Relaxed structures from a DFT study of Cl on O's site in amorphous In-Ga oxide (In:Ga = 3:1)

They can include metastable forms and reference structures, such as a clean host or a free molecule. Learned potentials proposed many of the starting structures, and made any amorphous part.

A periodic cell (ClGa18In54O107, charge +1), relaxed in r2SCAN:
180
Lattice="13.2457 0 0 0 13.2457 0 0 0 13.2457" pbc="T T T"
In 3.589 8.288 0.048
O 5.579 11.838 0.037
O 8.242 6.928 0.167
In 13.089 11.348 0.298
O 1.921 11.421 0.298
Ga 7.083 8.332 0.453
O 3.622 0.347 0.603
In 12.093 5.021 0.565
O 7.392 0.508 0.695
In 12.877 1.657 0.722
Cl 5.864 2.981 0.756
O 11.422 10.021 0.802
O 3.397 6.233 0.904
In 8.255 5.005 1.004
O 11.825 13.061 0.99
In 9.539 0.245 1.061
O 3.119 3.503 1.239
O 8.974 2.802 1.309
O 0.894 5.294 1.436
In 12.251 8.23 1.708
In 9.254 9.886 1.722
In 5.397 13.046 1.739
O 1.057 8.572 1.836
O 12.26 3.363 1.98
O 3.969 8.783 2.034
In 2.156 12.554 2.005
O 1.081 1.11 2.123
In 4.582 4.909 2.093
Ga 7.486 2.075 2.168
O 6.586 5.555 2.195
O 11.715 6.292 2.248
O 7.335 8.907 2.173
O 9.002 11.838 2.196
O 0.231 11.506 2.536
In 2.032 6.886 2.563
In 2.807 2.209 2.774
O 10.36 8.542 2.908
O 10.283 0.973 2.965
O 9.395 4.96 2.972
O 5.761 11.441 3.022
Ga 0.214 4.374 3.118
Ga 4.508 10.12 3.106
O 6.694 0.743 3.205
In 10.431 3.056 3.201
In 11.792 12.662 3.186
O 3.651 0.397 3.261
Ga 10.301 6.568 3.415
O 2.947 11.12 3.514
In 1.132 9.926 3.648
O 7.248 3.176 3.703
O 4.353 3.374 3.745
O 3.591 5.951 3.651
In 7.65 12.105 3.778
O 1.555 3.273 4.003
O 0.841 5.86 4.029
O 12.714 8.632 4.041
In 7.514 5.215 4.088
In 7.068 8.513 4.158
O 8.638 7.12 4.307
O 10.796 11.228 4.332
O 12.275 3.581 4.419
Ga 11.155 9.472 4.399
O 5.141 9.302 4.724
O 8.031 10.261 4.736
In 5.693 2.148 4.766
O 2.125 8.423 4.776
O 12.392 0.407 4.971
O 6.047 6.724 5.088
In 3.979 7.453 5.075
In 3.377 12.621 5.101
In 2.994 4.374 5.206
O 11.088 6.293 5.16
O 9.842 2.881 5.323
In 0.357 2.129 5.386
In 0.093 7.053 5.47
O 5.242 0.252 5.581
O 0.864 10.916 5.606
O 8.566 12.928 5.621
O 1.881 0.649 6.023
In 10.447 0.914 6.041
In 11.44 4.309 6.111
O 10.538 9.082 6.097
O 8.091 5.263 6.207
In 9.306 10.923 6.243
O 2.813 6.098 6.307
In 9.478 7.192 6.266
O 4.284 3.143 6.494
O 6.807 2.407 6.615
O 3.453 11.184 6.638
In 0.013 12.472 6.598
O 1.541 3.391 6.719
In 1.992 9.503 6.735
Ga 6.713 6.389 6.821
In 6.854 0.127 6.854
O 12.1 2.188 6.948
In 5.249 10.041 6.856
O 0.283 8.373 7.018
O 11.106 12.296 7.017
In 8.642 3.359 7.088
O 12.919 5.573 7.088
O 3.942 8.41 7.07
O 7.62 7.927 7.259
O 6.823 11.243 7.341
In 2.879 1.898 7.543
Ga 5.764 3.585 7.734
O 5.463 5.475 7.755
O 9.437 1.527 7.866
O 10.391 4.342 7.904
Ga 0.934 4.538 8.032
In 3.657 6.545 8.149
In 11.856 8.767 8.113
O 10.261 7.37 8.208
O 9.431 10.386 8.306
O 4.047 0.421 8.435
O 0.915 12.541 8.51
Ga 10.719 11.638 8.726
In 3.041 11.902 8.666
O 7.498 3.922 8.821
O 6.821 0.292 8.885
In 11.247 2.46 8.871
O 2.363 5.18 9.015
In 11.56 5.8 9.019
O 4.706 10.493 9.013
O 2.098 9.829 9.059
O 12.152 10.549 9.065
O 5.046 2.808 9.203
In 8.602 8.399 9.165
O 12.867 4.142 9.322
O 1.979 2.318 9.449
In 6.534 11.431 9.543
O 12.608 7.476 9.661
O 4.343 7.603 9.816
O 10.36 13.062 9.776
Ga 5.151 0.987 9.886
In 8.568 0.974 9.89
Ga 3.682 9.293 10.021
Ga 8.547 4.716 10.114
In 3.386 3.793 10.232
O 7.81 6.61 10.202
O 12.409 1.636 10.339
O 9.6 2.806 10.277
O 7.383 9.651 10.283
In 0.595 10.867 10.252
In 0.962 0.627 10.353
O 10.204 5.438 10.534
O 2.29 12.223 10.688
O 5.174 12.624 10.856
In 5.903 6.806 10.973
O 9.869 8.729 11.029
O 4.994 4.962 11.098
O 7.897 12.134 11.146
O 6.928 1.393 11.21
In 0.188 3.426 11.224
O 4.307 2.086 11.385
In 6.163 3.294 11.375
In 0.151 7.478 11.537
Ga 8.638 10.412 11.499
Ga 11.078 12.898 11.473
O 12.854 12.385 11.567
O 13.111 9.648 11.812
O 3.566 9.775 11.772
O 10.378 11.148 11.807
O 2.201 4.029 11.947
O 7.944 4.226 11.915
In 9.755 6.814 12.014
O 0.015 5.431 12.107
Ga 11.243 9.491 12.148
O 1.059 1.599 12.339
In 9.859 3.029 12.345
O 2.045 7.229 12.26
In 3.664 11.854 12.311
Ga 6.67 13.008 12.267
O 9.983 0.851 12.376
O 11.942 3.061 12.691
O 5.618 7.876 12.725
O 11.61 7.651 12.84
In 2.972 2.15 12.932
Ga 1.954 5.496 13.074
O 8.251 9.711 13.146
O 10.102 5 13.238

A periodic cell (ClGa18In54O107, charge +1), relaxed in HSE06:
180
Lattice="13.2457 0 0 0 13.2457 0 0 0 13.2457" pbc="T T T"
In 3.611 8.28 0.044
O 8.26 6.887 0.158
In 13.078 11.396 0.315
O 1.895 11.47 0.303
Ga 7.103 8.299 0.446
O 7.348 0.331 0.531
O 3.677 0.337 0.636
In 12.116 5.01 0.578
In 12.878 1.645 0.696
O 11.451 10.03 0.781
Cl 5.892 2.851 0.881
O 3.396 6.231 0.911
In 8.291 4.976 1.001
O 11.841 13.076 1.006
In 9.417 0.333 1.095
O 3.169 3.488 1.221
O 8.912 2.767 1.455
O 0.908 5.269 1.453
In 5.516 13.029 1.622
In 12.25 8.251 1.7
In 9.249 9.916 1.699
O 1.048 8.558 1.861
O 1.127 1.145 2.035
O 12.265 3.363 1.984
O 3.991 8.832 1.997
In 2.186 12.574 2.015
In 4.572 4.909 2.096
O 6.599 5.46 2.179
O 11.691 6.32 2.211
O 7.363 8.882 2.163
O 9.013 11.858 2.199
Ga 7.482 2.259 2.474
In 2.017 6.875 2.559
O 0.243 11.531 2.558
In 2.81 2.224 2.767
O 10.364 8.576 2.883
O 10.298 0.98 2.97
O 9.391 4.963 2.984
O 5.781 11.475 2.985
Ga 0.231 4.359 3.13
Ga 4.515 10.16 3.082
O 6.748 0.752 3.17
In 10.483 3.056 3.216
In 11.785 12.674 3.181
O 3.57 0.422 3.323
Ga 10.301 6.582 3.403
O 2.951 11.127 3.519
O 3.592 5.979 3.638
In 1.136 9.941 3.651
O 4.323 3.397 3.752
In 7.661 12.12 3.774
O 1.557 3.265 4.016
O 7.158 3.256 3.96
O 0.83 5.866 4.03
O 12.713 8.647 4.038
In 7.516 5.294 4.096
In 7.079 8.558 4.154
O 8.649 7.157 4.298
O 10.813 11.242 4.342
O 12.29 3.583 4.428
Ga 11.154 9.482 4.385
O 5.144 9.322 4.699
O 8.04 10.288 4.732
O 2.126 8.443 4.781
In 5.571 2.195 4.901
O 12.406 0.422 4.974
O 11.087 6.3 5.146
O 6.066 6.767 5.086
In 3.978 7.476 5.057
In 3.342 12.64 5.12
In 2.982 4.383 5.207
O 9.861 2.876 5.314
In 0.375 2.135 5.421
In 0.064 7.066 5.451
O 5.231 0.253 5.574
O 0.854 10.919 5.616
O 8.575 12.926 5.622
In 10.471 0.925 6.041
O 1.867 0.66 6.084
In 11.457 4.321 6.11
O 10.538 9.087 6.078
O 8.118 5.288 6.201
In 9.347 10.935 6.215
O 2.861 6.1 6.289
In 9.495 7.211 6.26
O 4.286 3.15 6.489
O 3.417 11.2 6.644
In 0.021 12.478 6.602
O 6.802 2.386 6.676
O 1.559 3.402 6.741
In 1.975 9.506 6.729
In 6.852 0.101 6.821
Ga 6.733 6.393 6.815
In 5.191 10.058 6.834
O 12.106 2.217 6.942
O 0.277 8.367 7.006
O 11.129 12.329 7.031
In 8.643 3.366 7.052
O 12.928 5.579 7.071
O 3.927 8.416 7.055
O 7.659 7.906 7.265
O 6.759 11.232 7.309
In 2.898 1.923 7.594
O 5.482 5.479 7.742
O 9.463 1.551 7.844
Ga 5.797 3.592 7.788
O 10.402 4.347 7.885
Ga 0.943 4.567 8.036
In 3.678 6.535 8.128
In 11.893 8.746 8.146
O 10.283 7.386 8.203
O 9.396 10.435 8.273
O 4.03 0.411 8.453
O 0.892 12.527 8.528
Ga 10.698 11.652 8.722
In 3.028 11.904 8.684
O 6.835 0.253 8.838
O 7.512 3.924 8.791
In 11.254 2.477 8.851
O 2.405 5.166 9.003
In 11.533 5.79 9.03
O 4.68 10.482 9.009
O 2.077 9.836 9.052
O 12.116 10.54 9.07
O 4.969 2.783 9.166
In 8.605 8.369 9.157
O 12.881 4.185 9.327
O 1.984 2.321 9.484
In 6.533 11.389 9.486
O 12.611 7.438 9.672
In 8.552 0.993 9.816
O 4.329 7.586 9.806
O 10.333 13.063 9.799
Ga 5.192 0.988 9.873
Ga 3.656 9.278 10.005
Ga 8.485 4.726 10.129
O 9.6 2.794 10.24
O 7.768 6.584 10.189
O 7.377 9.605 10.245
In 0.567 10.884 10.239
O 12.433 1.69 10.305
In 3.413 3.791 10.261
In 0.944 0.629 10.352
O 10.16 5.432 10.536
O 2.263 12.217 10.696
O 5.165 12.607 10.821
In 5.876 6.785 10.966
O 9.867 8.704 11.022
O 6.891 1.371 11.111
O 5.053 4.91 11.121
O 7.881 12.065 11.065
In 0.226 3.437 11.206
O 4.324 2.098 11.425
In 0.162 7.478 11.541
Ga 8.62 10.364 11.472
Ga 11.015 12.868 11.508
In 6.158 3.23 11.562
O 12.805 12.39 11.567
O 13.105 9.636 11.768
O 3.532 9.74 11.758
O 10.345 11.12 11.804
O 7.963 4.164 11.946
O 2.207 4.031 11.953
In 9.787 6.805 12.031
O 0.026 5.438 12.13
Ga 11.252 9.493 12.131
Ga 6.634 12.888 12.175
O 1.07 1.594 12.318
In 9.94 3.04 12.256
O 2.041 7.229 12.285
In 3.631 11.812 12.303
O 10.009 0.887 12.435
O 11.99 3.071 12.682
O 5.633 7.843 12.723
O 11.612 7.658 12.829
In 2.966 2.11 12.947
Ga 1.955 5.495 13.079
O 8.261 9.675 13.132
O 10.126 4.945 13.241
O 5.514 11.725 13.219
